Relaxed structures from a DFT study of Ta on Zr's site in HfZrO4 (P-1)

They can include metastable forms and reference structures, such as a clean host or a free molecule. Learned potentials proposed many of the starting structures, and made any amorphous part.

A periodic cell (Hf12O48TaZr11, charge +1), relaxed in r2SCAN:
72
Lattice="-6.0065 5.1987 -5.2178 -6.0416 -5.2094 -5.2139 -3.3502 0.0228 10.493" pbc="T T T"
O -8.62 -0.852 -6.971
Ta -10.256 0.236 -6.724
Hf -7.373 -2.396 -6.289
Hf -7.33 2.807 -6.316
O -9.097 1.664 -6.05
O -10.879 -1.211 -5.379
O -6.282 -3.917 -5.078
O -11.35 1.248 -5.123
O -6.26 1.278 -5.107
O -8.111 -1.739 -4.402
O -8.107 3.442 -4.429
Hf -9.823 -2.82 -4.107
Hf -9.83 2.393 -4.1
Zr -12.056 -0.215 -3.664
Zr -6.923 -0.216 -3.694
O -8.652 0.885 -3.413
O -10.472 -1.354 -2.713
O -5.351 -1.369 -2.715
O -5.265 3.9 -2.7
O -10.963 1.368 -2.471
O -5.818 1.38 -2.492
O -5.785 -3.889 -2.423
O -7.644 -0.867 -1.77
O -2.52 -0.901 -1.791
O -7.625 4.316 -1.796
O -12.773 -0.871 -1.75
Zr -14.499 0.233 -1.456
Zr -9.37 0.232 -1.491
Zr -4.237 0.224 -1.509
Hf -6.485 -2.372 -1.056
Hf -6.447 2.823 -1.075
O -8.187 -3.466 -0.763
O -3.041 1.741 -0.796
O -8.173 1.754 -0.779
O -10.03 -1.27 -0.08
O -4.903 -1.278 -0.094
O -5.358 1.303 0.135
O -10.498 1.285 0.158
O -7.22 -1.738 0.838
O -7.172 3.466 0.824
O -12.348 -1.723 0.864
Hf -8.951 -2.805 1.132
Hf -8.917 2.399 1.119
Zr -6.027 -0.208 1.549
Zr -0.904 -0.234 1.518
Zr -11.158 -0.203 1.558
O -7.77 -4.31 1.842
O -7.76 0.886 1.834
O -2.61 0.893 1.813
O -12.925 0.864 1.917
O -4.44 -1.349 2.522
O -9.551 3.853 2.547
O -9.634 -1.34 2.554
O -10.079 -3.836 2.791
O -10.076 1.365 2.772
O -4.923 1.362 2.759
O -6.756 -0.873 3.465
Zr -3.344 0.231 3.736
Zr -8.477 0.241 3.755
Hf -5.581 -2.375 4.176
Hf -5.559 2.827 4.168
O -7.291 -3.466 4.493
O -7.283 1.757 4.47
O -4.008 -1.267 5.145
O -9.139 -1.264 5.16
O -9.132 3.939 5.163
O -4.471 1.294 5.38
O -6.327 -1.737 6.082
Hf -8.052 -2.782 6.362
Hf -8.023 2.413 6.362
Zr -5.134 -0.207 6.788
O -6.866 0.89 7.068

A periodic cell (Hf12O48TaZr11, charge -1, atomic moments summing to 1.6 μB), relaxed in r2SCAN:
72
Lattice="-6.0065 5.1987 -5.2178 -6.0416 -5.2094 -5.2139 -3.3502 0.0228 10.493" pbc="T T T"
O -8.569 -0.876 -6.976
Ta -10.33 0.218 -6.735
Hf -7.392 -2.382 -6.297
Hf -7.388 2.797 -6.291
O -9.087 1.752 -6.02
O -10.899 -1.322 -5.275
O -6.288 -3.931 -5.119
O -11.438 1.293 -5.087
O -6.26 1.268 -5.094
O -8.104 -1.767 -4.378
O -8.104 3.455 -4.403
Hf -9.849 -2.812 -4.108
Hf -9.814 2.356 -4.143
Zr -12.037 -0.22 -3.681
Zr -6.928 -0.23 -3.687
O -8.642 0.873 -3.384
O -10.46 -1.356 -2.672
O -5.338 -1.357 -2.715
O -5.297 3.835 -2.704
O -5.921 -3.844 -2.513
O -10.955 1.347 -2.458
O -5.825 1.359 -2.475
O -12.785 -0.88 -1.763
O -7.634 -0.869 -1.757
O -2.507 -0.858 -1.79
O -7.646 4.322 -1.788
Zr -14.518 0.227 -1.468
Zr -9.36 0.227 -1.468
Zr -4.247 0.222 -1.497
Hf -6.462 -2.408 -1.067
Hf -6.433 2.855 -1.061
O -8.217 -3.455 -0.778
O -3.061 1.741 -0.8
O -8.173 1.751 -0.766
O -10.047 -1.266 -0.058
O -4.909 -1.275 -0.097
O -5.38 1.271 0.141
O -10.505 1.286 0.165
O -7.239 -1.73 0.836
O -7.218 3.488 0.827
O -12.373 -1.722 0.856
Hf -8.955 -2.81 1.123
Hf -8.928 2.399 1.121
Zr -6.034 -0.228 1.541
Zr -0.885 -0.216 1.535
Zr -11.194 -0.201 1.603
O -7.776 -4.31 1.839
O -7.765 0.888 1.841
O -2.656 0.855 1.795
O -12.932 0.884 1.895
O -4.461 -1.363 2.513
O -9.599 -1.339 2.549
O -9.566 3.862 2.532
O -10.091 -3.829 2.772
O -10.075 1.372 2.778
O -4.952 1.366 2.759
O -6.767 -0.878 3.467
Zr -3.352 0.227 3.715
Zr -8.494 0.238 3.759
Hf -5.589 -2.383 4.174
Hf -5.571 2.834 4.18
O -7.297 -3.473 4.479
O -7.288 1.748 4.466
O -4.022 -1.269 5.133
O -9.14 -1.266 5.165
O -9.129 3.936 5.16
O -4.487 1.291 5.373
O -6.337 -1.734 6.077
Hf -8.072 -2.809 6.369
Hf -8.048 2.409 6.366
Zr -5.151 -0.208 6.78
O -6.878 0.888 7.064

A periodic cell (Hf12O48TaZr11, atomic moments summing to 0.8 μB), relaxed in r2SCAN:
72
Lattice="-6.0065 5.1987 -5.2178 -6.0416 -5.2094 -5.2139 -3.3502 0.0228 10.493" pbc="T T T"
O -8.58 -0.889 -6.992
Ta -10.282 0.233 -6.742
Hf -7.38 -2.386 -6.298
Hf -7.361 2.8 -6.301
O -9.089 1.695 -6.017
O -10.857 -1.258 -5.321
O -6.279 -3.925 -5.104
O -11.365 1.268 -5.101
O -6.254 1.274 -5.098
O -8.096 -1.752 -4.39
O -8.102 3.449 -4.412
Hf -9.829 -2.811 -4.111
Hf -9.817 2.385 -4.11
Zr -12.039 -0.212 -3.676
Zr -6.923 -0.22 -3.692
O -8.647 0.877 -3.395
O -10.463 -1.351 -2.692
O -5.344 -1.358 -2.717
O -5.278 3.873 -2.716
O -5.852 -3.857 -2.484
O -10.955 1.364 -2.458
O -5.814 1.379 -2.48
O -12.773 -0.873 -1.758
O -7.634 -0.867 -1.761
O -2.513 -0.887 -1.794
O -7.627 4.325 -1.791
Zr -14.503 0.23 -1.464
Zr -9.359 0.235 -1.475
Zr -4.236 0.226 -1.502
Hf -6.47 -2.387 -1.062
Hf -6.426 2.854 -1.066
O -8.191 -3.46 -0.77
O -3.042 1.73 -0.794
O -8.164 1.761 -0.778
O -10.032 -1.267 -0.068
O -4.903 -1.272 -0.096
O -5.364 1.293 0.139
O -10.495 1.286 0.166
O -7.22 -1.736 0.839
O -7.184 3.482 0.826
O -12.354 -1.724 0.855
Hf -8.946 -2.809 1.125
Hf -8.916 2.402 1.116
Zr -6.028 -0.212 1.545
Zr -0.889 -0.216 1.526
Zr -11.17 -0.209 1.582
O -7.766 -4.311 1.839
O -7.759 0.889 1.835
O -2.63 0.88 1.809
O -12.949 0.851 1.891
O -9.603 -1.34 2.545
O -4.447 -1.346 2.519
O -9.556 3.855 2.539
O -10.079 -3.836 2.778
O -10.072 1.366 2.776
O -4.933 1.366 2.758
O -6.756 -0.871 3.467
Zr -3.343 0.233 3.726
Zr -8.479 0.242 3.758
Hf -5.583 -2.377 4.179
Hf -5.56 2.834 4.172
O -7.292 -3.467 4.482
O -7.282 1.755 4.463
O -4.01 -1.266 5.139
O -9.134 -1.261 5.161
O -9.132 3.936 5.158
O -4.472 1.293 5.373
O -6.324 -1.742 6.086
Hf -8.063 -2.793 6.362
Hf -8.029 2.411 6.361
Zr -5.136 -0.207 6.781
O -6.868 0.888 7.064

A periodic cell (Hf24O96TaZr23, charge +1), relaxed in r2SCAN:
144
Lattice="4.2063 -10.4216 -5.2528 -4.2767 -10.3946 5.2606 -6.9153 -0.0147 -10.4522" pbc="T T T"
Zr -3.614 -10.661 -14.184
O -2.445 -9.115 -12.911
O -4.323 -11.307 -12.273
O -4.31 -6.093 -12.259
Ta -0.918 -10.188 -11.998
Hf -3.155 -12.808 -11.562
Hf -3.153 -7.599 -11.551
O -4.87 -13.882 -11.271
O -4.853 -8.691 -11.265
O -1.54 -11.634 -10.652
O -6.734 -16.908 -10.563
O -6.715 -11.701 -10.568
O -6.703 -6.497 -10.568
O -6.688 -1.293 -10.559
O -2.011 -9.18 -10.397
O -3.874 -12.17 -9.661
O -3.881 -6.969 -9.655
O -3.924 -17.38 -9.643
Hf -5.646 -18.426 -9.366
Hf -5.623 -13.235 -9.37
Hf -5.617 -8.03 -9.366
Hf -0.492 -8.035 -9.374
Hf -5.587 -2.819 -9.371
Zr -7.869 -15.839 -8.927
Zr -2.732 -15.845 -8.943
Zr -7.846 -10.64 -8.926
Zr -2.718 -10.641 -8.942
Zr -7.834 -5.432 -8.932
Zr -2.697 -5.437 -8.944
O -4.463 -14.755 -8.66
O -4.438 -9.544 -8.662
O 0.683 -9.542 -8.687
O -4.427 -4.34 -8.666
O -6.256 -11.775 -7.954
O -1.138 -11.779 -7.99
O -6.246 -6.561 -7.953
O -1.113 -6.579 -7.973
O -6.296 -16.998 -7.949
O -6.174 -1.312 -7.934
O -6.763 -14.266 -7.715
O -1.637 -14.274 -7.733
O -6.746 -9.055 -7.715
O -1.628 -9.059 -7.749
O -6.732 -3.825 -7.728
O -3.466 -16.524 -7.028
O -8.564 -11.289 -7.002
O -3.436 -11.291 -7.029
O 1.694 -11.295 -7.045
O -8.55 -6.084 -7.005
O -3.421 -6.08 -7.024
Zr -0.036 -10.198 -6.764
Zr -5.184 -15.4 -6.738
Zr -5.168 -10.193 -6.74
Zr -5.152 -4.982 -6.747
Hf -2.273 -18.011 -6.329
Hf -7.397 -12.803 -6.301
Hf -2.275 -12.811 -6.319
Hf -7.382 -7.594 -6.302
Hf -2.257 -7.598 -6.318
O -4.038 -19.16 -6.067
O 1.159 -8.682 -6.052
O -9.119 -13.87 -6.004
O -3.994 -13.885 -6.028
O -9.091 -8.686 -5.985
O -3.98 -8.671 -6.031
O -3.954 -3.462 -6.036
O -0.728 -16.907 -5.354
O -0.706 -11.697 -5.357
O -0.684 -6.487 -5.351
O -5.846 -16.908 -5.329
O -5.831 -11.687 -5.326
O -5.819 -6.477 -5.331
O -6.311 -14.341 -5.098
O -1.181 -14.344 -5.117
O -6.304 -9.138 -5.092
O -1.163 -9.135 -5.125
O -6.27 -3.905 -5.102
O -1.153 -3.919 -5.127
O -3.055 -17.38 -4.445
O -3.03 -12.155 -4.417
O 2.116 -12.155 -4.437
O -8.145 -12.14 -4.39
O -3.006 -6.948 -4.419
O 2.131 -6.948 -4.443
O -2.983 -1.743 -4.42
Hf 0.409 -8.022 -4.153
Hf -4.747 -13.227 -4.127
Hf 0.387 -13.229 -4.149
Hf -4.724 -8.021 -4.132
Hf -4.693 -2.823 -4.13
Zr -1.853 -15.846 -3.713
Zr -6.955 -10.625 -3.696
Zr -1.831 -10.634 -3.715
Zr -1.806 -5.429 -3.711
O -3.583 -14.748 -3.429
O 1.56 -14.74 -3.444
O -3.568 -9.54 -3.424
O 1.594 -9.527 -3.44
O -3.54 -4.329 -3.426
O -8.719 -9.557 -3.336
O -0.263 -16.97 -2.735
O -5.431 -11.756 -2.701
O -0.243 -11.764 -2.737
O -5.358 -6.566 -2.709
O -0.223 -6.563 -2.737
O -0.758 -19.466 -2.486
O -5.881 -14.25 -2.472
O -0.75 -14.262 -2.502
O -5.879 -9.055 -2.476
O -0.725 -9.056 -2.504
O -0.711 -3.849 -2.503
O -2.57 -16.495 -1.796
O -2.553 -11.285 -1.792
O -2.528 -6.077 -1.792
O -7.769 -11.248 -1.736
Zr -4.293 -15.385 -1.5
Zr 0.84 -15.389 -1.526
Zr -4.275 -10.181 -1.499
Zr 0.856 -10.187 -1.526
Zr -4.255 -4.979 -1.5
Zr 0.872 -4.98 -1.524
Hf -1.398 -18.001 -1.079
Hf -1.376 -12.797 -1.085
Hf -1.36 -7.592 -1.086
Hf -1.343 -2.39 -1.087
Hf -6.519 -12.792 -1.049
O -3.099 -13.87 -0.793
O -3.083 -8.664 -0.794
O -3.066 -3.458 -0.797
O -4.945 -11.677 -0.093
O -0.298 -19.529 0.146
O -0.278 -14.329 0.116
O -5.409 -9.118 0.137
O -0.266 -9.126 0.115
O -0.248 -3.92 0.113
O -2.126 -12.14 0.815
O -2.11 -6.938 0.815
Hf -3.847 -13.211 1.107
Hf -3.828 -8.012 1.109
Zr -6.065 -10.616 1.552
O -2.681 -14.726 1.815
O -2.66 -9.522 1.821
O -4.48 -11.752 2.527
Zr -3.379 -10.178 3.74

A periodic cell (Hf24O96TaZr23, charge -1, atomic moments summing to 1.5 μB), relaxed in r2SCAN:
144
Lattice="4.2063 -10.4216 -5.2528 -4.2767 -10.3946 5.2606 -6.9153 -0.0147 -10.4522" pbc="T T T"
Zr -3.586 -10.656 -14.167
O -2.578 -9.071 -13.008
O -4.343 -11.313 -12.271
O -4.304 -6.097 -12.261
Ta -0.977 -10.204 -12.009
Hf -3.13 -12.788 -11.552
Hf -3.121 -7.63 -11.563
O -4.868 -13.89 -11.261
O -4.869 -8.683 -11.269
O -6.735 -16.903 -10.558
O -6.722 -11.703 -10.563
O -1.556 -11.744 -10.555
O -6.7 -6.498 -10.565
O -6.681 -1.299 -10.567
O -2.086 -9.131 -10.367
O -3.911 -12.152 -9.659
O -3.892 -6.96 -9.654
O -3.921 -17.373 -9.645
Hf -5.62 -13.236 -9.368
Hf -0.468 -8.067 -9.411
Hf -5.603 -8.04 -9.367
Hf -5.593 -2.833 -9.36
Hf -5.653 -18.447 -9.349
Zr -2.69 -10.645 -8.96
Zr -2.728 -15.852 -8.942
Zr -7.86 -15.846 -8.917
Zr -7.844 -10.644 -8.923
Zr -2.691 -5.453 -8.947
Zr -7.822 -5.442 -8.921
O -4.458 -14.749 -8.657
O -4.441 -9.551 -8.661
O 0.711 -9.551 -8.66
O -4.423 -4.347 -8.659
O -1.115 -11.781 -7.951
O -1.108 -6.583 -7.973
O -6.27 -16.971 -7.946
O -6.259 -11.776 -7.947
O -6.241 -6.577 -7.948
O -6.201 -1.383 -7.939
O -6.764 -14.264 -7.709
O -1.635 -14.267 -7.728
O -6.746 -9.068 -7.709
O -1.609 -9.076 -7.737
O -6.725 -3.865 -7.71
O -3.443 -16.478 -7.017
O -8.566 -11.292 -7.003
O -3.427 -11.297 -7.026
O 1.707 -11.298 -7.036
O -8.547 -6.094 -7
O -3.411 -6.1 -7.024
Zr -0.024 -10.2 -6.754
Zr -5.179 -15.397 -6.732
Zr -5.158 -10.2 -6.739
Zr -5.143 -4.996 -6.736
Hf -2.307 -18.023 -6.307
Hf -7.398 -12.803 -6.293
Hf -2.263 -12.805 -6.313
Hf -7.378 -7.608 -6.292
Hf -2.242 -7.61 -6.322
O -4.005 -19.068 -6.023
O -9.117 -13.879 -6.005
O -3.988 -13.872 -6.025
O -9.094 -8.685 -5.994
O -3.966 -8.682 -6.03
O 1.165 -8.674 -6.049
O -3.949 -3.489 -6.025
O -0.677 -6.496 -5.352
O -5.843 -16.891 -5.327
O -0.707 -16.899 -5.339
O -5.831 -11.695 -5.323
O -0.695 -11.698 -5.339
O -5.808 -6.499 -5.331
O -6.309 -14.337 -5.092
O -1.175 -14.344 -5.112
O -6.292 -9.138 -5.091
O -1.157 -9.142 -5.118
O -6.271 -3.943 -5.098
O -1.136 -3.943 -5.117
O -3.031 -17.355 -4.407
O -3.021 -12.152 -4.412
O 2.114 -12.168 -4.441
O -8.157 -12.147 -4.398
O -2.996 -6.959 -4.417
O 2.135 -6.955 -4.437
O -2.967 -1.766 -4.404
Hf -4.744 -13.225 -4.124
Hf 0.4 -13.234 -4.147
Hf -4.721 -8.027 -4.128
Hf 0.415 -8.032 -4.148
Hf -4.707 -2.816 -4.128
Zr -1.836 -15.842 -3.702
Zr -6.975 -10.628 -3.659
Zr -1.822 -10.638 -3.703
Zr -1.806 -5.437 -3.71
O 1.565 -9.553 -3.455
O 1.567 -14.751 -3.439
O -3.571 -14.738 -3.421
O -8.711 -9.535 -3.364
O -3.554 -9.54 -3.421
O -3.535 -4.347 -3.424
O -0.25 -16.974 -2.727
O -5.379 -11.763 -2.706
O -0.245 -11.776 -2.731
O -5.351 -6.564 -2.717
O -0.217 -6.568 -2.733
O -0.755 -19.462 -2.495
O -5.875 -14.254 -2.476
O -0.737 -14.26 -2.49
O -5.857 -9.052 -2.478
O -0.732 -9.056 -2.497
O -0.706 -3.856 -2.499
O -2.558 -16.484 -1.781
O -2.545 -11.286 -1.783
O -2.524 -6.085 -1.784
O -7.702 -11.281 -1.744
Zr -4.296 -15.39 -1.503
Zr 0.852 -15.387 -1.513
Zr -4.278 -10.186 -1.498
Zr 0.863 -10.189 -1.528
Zr -4.26 -4.987 -1.504
Zr 0.884 -4.987 -1.523
Hf -1.387 -18 -1.077
Hf -6.525 -12.782 -1.058
Hf -1.375 -12.799 -1.078
Hf -1.354 -7.596 -1.078
Hf -1.339 -2.393 -1.08
O -3.094 -13.874 -0.791
O -3.076 -8.669 -0.791
O -3.061 -3.468 -0.796
O -4.93 -11.686 -0.09
O -0.304 -19.536 0.107
O -0.28 -14.331 0.122
O -5.39 -9.129 0.144
O -0.269 -9.13 0.122
O -0.248 -3.929 0.12
O -2.126 -12.148 0.823
O -2.104 -6.943 0.821
Hf -3.849 -13.222 1.109
Hf -3.828 -8.013 1.109
Zr -6.061 -10.629 1.549
O -2.677 -14.732 1.815
O -2.657 -9.527 1.817
O -4.474 -11.759 2.527
Zr -3.383 -10.177 3.737

A periodic cell (Hf24O96TaZr23, atomic moments summing to 0.8 μB), relaxed in r2SCAN:
144
Lattice="4.2063 -10.4216 -5.2528 -4.2767 -10.3946 5.2606 -6.9153 -0.0147 -10.4522" pbc="T T T"
Zr -3.598 -10.653 -14.176
O -2.512 -9.082 -12.973
O -4.33 -11.303 -12.269
O -4.307 -6.097 -12.26
Ta -0.942 -10.192 -12.017
Hf -3.132 -12.784 -11.557
Hf -3.138 -7.612 -11.557
O -4.861 -13.879 -11.268
O -4.856 -8.686 -11.265
O -6.734 -16.903 -10.56
O -6.716 -11.7 -10.566
O -1.519 -11.686 -10.593
O -6.7 -6.497 -10.565
O -6.686 -1.295 -10.566
O -2.027 -9.159 -10.38
O -3.886 -12.156 -9.662
O -3.884 -6.967 -9.655
O -3.92 -17.385 -9.636
Hf -5.655 -18.434 -9.36
Hf -5.616 -13.233 -9.372
Hf -5.609 -8.034 -9.364
Hf -0.484 -8.041 -9.382
Hf -5.59 -2.825 -9.367
Zr -2.702 -10.641 -8.953
Zr -2.73 -15.85 -8.94
Zr -7.864 -15.839 -8.923
Zr -7.844 -10.641 -8.925
Zr -7.825 -5.435 -8.924
Zr -2.696 -5.442 -8.945
O -4.458 -14.751 -8.658
O 0.689 -9.55 -8.675
O -4.437 -9.547 -8.661
O -4.425 -4.342 -8.662
O -6.255 -11.774 -7.952
O -1.131 -11.78 -7.966
O -1.114 -6.575 -7.969
O -6.285 -16.981 -7.947
O -6.243 -6.569 -7.949
O -6.187 -1.342 -7.945
O -6.762 -14.264 -7.714
O -1.638 -14.274 -7.728
O -6.744 -9.06 -7.711
O -1.622 -9.064 -7.741
O -6.724 -3.837 -7.716
O -3.461 -16.51 -7.021
O -8.565 -11.29 -7.005
O -3.432 -11.294 -7.027
O 1.698 -11.296 -7.041
O -8.545 -6.086 -6.998
O -3.419 -6.092 -7.026
Zr -0.031 -10.198 -6.758
Zr -5.184 -15.399 -6.735
Zr -5.162 -10.197 -6.738
Zr -5.148 -4.987 -6.739
Hf -2.296 -18.022 -6.314
Hf -7.398 -12.802 -6.3
Hf -2.268 -12.808 -6.315
Hf -7.38 -7.603 -6.293
Hf -2.253 -7.602 -6.317
O 1.161 -8.675 -6.052
O -4.026 -19.126 -6.026
O -9.117 -13.875 -6.006
O -3.989 -13.882 -6.027
O -9.093 -8.684 -5.99
O -3.976 -8.676 -6.027
O -3.947 -3.489 -6.021
O -0.683 -6.491 -5.35
O -5.847 -16.898 -5.328
O -0.723 -16.906 -5.347
O -5.83 -11.693 -5.325
O -0.7 -11.697 -5.347
O -5.816 -6.486 -5.327
O -6.31 -14.338 -5.097
O -1.177 -14.345 -5.113
O -6.3 -9.14 -5.088
O -1.161 -9.138 -5.12
O -6.272 -3.922 -5.097
O -1.139 -3.934 -5.12
O -3.044 -17.37 -4.423
O -3.025 -12.153 -4.415
O 2.114 -12.159 -4.438
O -8.15 -12.145 -4.4
O -3.005 -6.951 -4.416
O 2.134 -6.949 -4.44
O -2.973 -1.755 -4.411
Hf 0.412 -8.025 -4.151
Hf -4.744 -13.227 -4.127
Hf 0.396 -13.23 -4.147
Hf -4.726 -8.025 -4.127
Hf -4.701 -2.818 -4.128
Zr -1.843 -15.843 -3.706
Zr -6.962 -10.637 -3.674
Zr -1.827 -10.635 -3.708
Zr -1.806 -5.431 -3.709
O -3.575 -14.743 -3.425
O 1.566 -14.745 -3.44
O -8.738 -9.567 -3.36
O -3.561 -9.538 -3.42
O 1.579 -9.536 -3.446
O -3.537 -4.337 -3.42
O -0.256 -16.97 -2.731
O -5.396 -11.76 -2.708
O -0.243 -11.767 -2.733
O -5.358 -6.568 -2.709
O -0.22 -6.564 -2.734
O -0.758 -19.462 -2.493
O -5.877 -14.252 -2.475
O -0.741 -14.26 -2.495
O -5.873 -9.056 -2.474
O -0.728 -9.054 -2.499
O -0.707 -3.851 -2.499
O -2.565 -16.489 -1.789
O -7.728 -11.291 -1.757
O -2.548 -11.284 -1.787
O -2.526 -6.081 -1.786
Zr -4.295 -15.386 -1.5
Zr 0.851 -15.383 -1.518
Zr -4.276 -10.182 -1.497
Zr 0.861 -10.186 -1.528
Zr -4.258 -4.984 -1.5
Zr 0.878 -4.983 -1.523
Hf -1.393 -17.999 -1.08
Hf -6.524 -12.784 -1.056
Hf -1.374 -12.796 -1.081
Hf -1.356 -7.593 -1.081
Hf -1.342 -2.39 -1.083
O -3.094 -13.872 -0.792
O -3.078 -8.666 -0.791
O -3.063 -3.464 -0.795
O -4.934 -11.681 -0.091
O -0.305 -19.529 0.12
O -0.273 -14.327 0.119
O -5.399 -9.123 0.141
O -0.264 -9.127 0.119
O -0.248 -3.924 0.117
O -2.124 -12.143 0.819
O -2.107 -6.938 0.82
Hf -3.848 -13.215 1.108
Hf -3.828 -8.011 1.11
Zr -6.065 -10.622 1.549
O -2.677 -14.728 1.816
O -2.657 -9.523 1.818
O -4.479 -11.754 2.526
Zr -3.382 -10.176 3.737

A periodic cell (Hf12O48TaZr11, charge +1), relaxed in HSE06:
72
Lattice="-6.0065 5.1987 -5.2178 -6.0416 -5.2094 -5.2139 -3.3502 0.0228 10.493" pbc="T T T"
O -8.64 -0.853 -6.987
Ta -10.259 0.236 -6.722
Hf -7.372 -2.396 -6.289
Hf -7.331 2.808 -6.316
O -9.103 1.648 -6.046
O -10.882 -1.202 -5.385
O -6.278 -3.928 -5.074
O -11.348 1.242 -5.118
O -6.258 1.267 -5.104
O -8.107 -1.725 -4.408
O -8.104 3.456 -4.434
Hf -9.82 -2.822 -4.105
Hf -9.828 2.393 -4.098
Zr -12.058 -0.212 -3.663
Zr -6.924 -0.213 -3.693
O -8.637 0.888 -3.395
O -5.363 -1.356 -2.716
O -10.484 -1.341 -2.718
O -5.278 3.91 -2.705
O -10.95 1.356 -2.468
O -5.804 1.367 -2.487
O -5.771 -3.901 -2.419
O -12.786 -0.874 -1.767
O -7.658 -0.869 -1.788
O -2.533 -0.904 -1.809
O -7.639 4.311 -1.814
Zr -14.495 0.231 -1.46
Zr -9.367 0.23 -1.491
Zr -4.233 0.221 -1.51
Hf -6.488 -2.371 -1.055
Hf -6.451 2.824 -1.075
O -8.189 -3.481 -0.759
O -8.176 1.739 -0.774
O -3.043 1.727 -0.791
O -10.032 -1.26 -0.083
O -4.906 -1.268 -0.097
O -5.355 1.294 0.139
O -10.497 1.276 0.163
O -7.218 -1.723 0.834
O -7.168 3.482 0.819
O -12.346 -1.709 0.859
Hf -8.951 -2.808 1.13
Hf -8.914 2.4 1.119
Zr -0.908 -0.232 1.519
Zr -11.16 -0.202 1.558
Zr -6.03 -0.206 1.552
O -2.594 0.896 1.831
O -7.754 -4.306 1.859
O -12.912 0.865 1.935
O -7.746 0.889 1.851
O -4.452 -1.336 2.518
O -9.564 3.864 2.545
O -9.648 -1.328 2.551
O -10.065 -3.849 2.794
O -4.91 1.349 2.761
O -10.065 1.353 2.774
O -6.772 -0.875 3.449
Zr -3.342 0.229 3.735
Zr -8.474 0.24 3.755
Hf -5.582 -2.372 4.175
Hf -5.559 2.828 4.167
O -7.293 -3.481 4.5
O -7.285 1.744 4.473
O -4.009 -1.258 5.141
O -9.141 -1.255 5.157
O -9.134 3.949 5.161
O -4.469 1.284 5.382
O -6.324 -1.724 6.077
Hf -8.052 -2.782 6.364
Hf -8.021 2.408 6.36
Zr -5.133 -0.205 6.787
O -6.85 0.892 7.086

A periodic cell (Hf12O48TaZr11, net moment 1 μB), relaxed in HSE06:
72
Lattice="-6.0065 5.1987 -5.2178 -6.0416 -5.2094 -5.2139 -3.3502 0.0228 10.493" pbc="T T T"
O -8.589 -0.898 -7.01
Ta -10.278 0.233 -6.745
Hf -7.375 -2.386 -6.304
Hf -7.356 2.805 -6.303
O -9.089 1.691 -6.005
O -10.868 -1.258 -5.32
O -6.276 -3.937 -5.1
O -11.368 1.261 -5.097
O -6.253 1.264 -5.095
O -8.095 -1.739 -4.398
O -8.098 3.463 -4.417
Hf -9.831 -2.814 -4.105
Hf -9.816 2.385 -4.103
Zr -12.04 -0.213 -3.668
Zr -6.919 -0.22 -3.685
O -8.63 0.878 -3.382
O -10.474 -1.34 -2.694
O -5.35 -1.347 -2.717
O -5.297 3.884 -2.717
O -5.843 -3.867 -2.486
O -10.944 1.351 -2.458
O -5.802 1.365 -2.477
O -12.79 -0.876 -1.771
O -7.652 -0.871 -1.777
O -2.529 -0.889 -1.807
O -7.645 4.322 -1.805
Zr -14.503 0.227 -1.469
Zr -9.359 0.234 -1.478
Zr -4.238 0.226 -1.506
Hf -6.471 -2.385 -1.067
Hf -6.431 2.851 -1.072
O -8.195 -3.473 -0.765
O -8.169 1.746 -0.768
O -3.042 1.717 -0.785
O -10.033 -1.26 -0.075
O -4.904 -1.265 -0.1
O -5.362 1.285 0.142
O -10.495 1.279 0.169
O -12.35 -1.712 0.849
O -7.215 -1.723 0.832
O -7.184 3.497 0.817
Hf -8.944 -2.807 1.128
Hf -8.917 2.4 1.122
Zr -6.027 -0.21 1.549
Zr -0.891 -0.217 1.527
Zr -11.164 -0.213 1.586
O -2.61 0.881 1.824
O -7.751 -4.308 1.851
O -12.926 0.86 1.902
O -7.742 0.893 1.85
O -9.608 -1.331 2.543
O -4.459 -1.335 2.517
O -9.567 3.868 2.535
O -10.067 -3.847 2.778
O -10.062 1.356 2.78
O -4.922 1.356 2.761
O -6.771 -0.872 3.453
Zr -3.346 0.232 3.72
Zr -8.479 0.241 3.752
Hf -5.583 -2.376 4.173
Hf -5.561 2.835 4.168
O -7.296 -3.477 4.486
O -7.286 1.742 4.471
O -4.013 -1.256 5.136
O -9.138 -1.252 5.156
O -9.132 3.948 5.156
O -4.47 1.283 5.378
O -6.323 -1.728 6.077
Hf -8.066 -2.792 6.363
Hf -8.033 2.411 6.365
Zr -5.136 -0.207 6.787
O -6.85 0.894 7.08
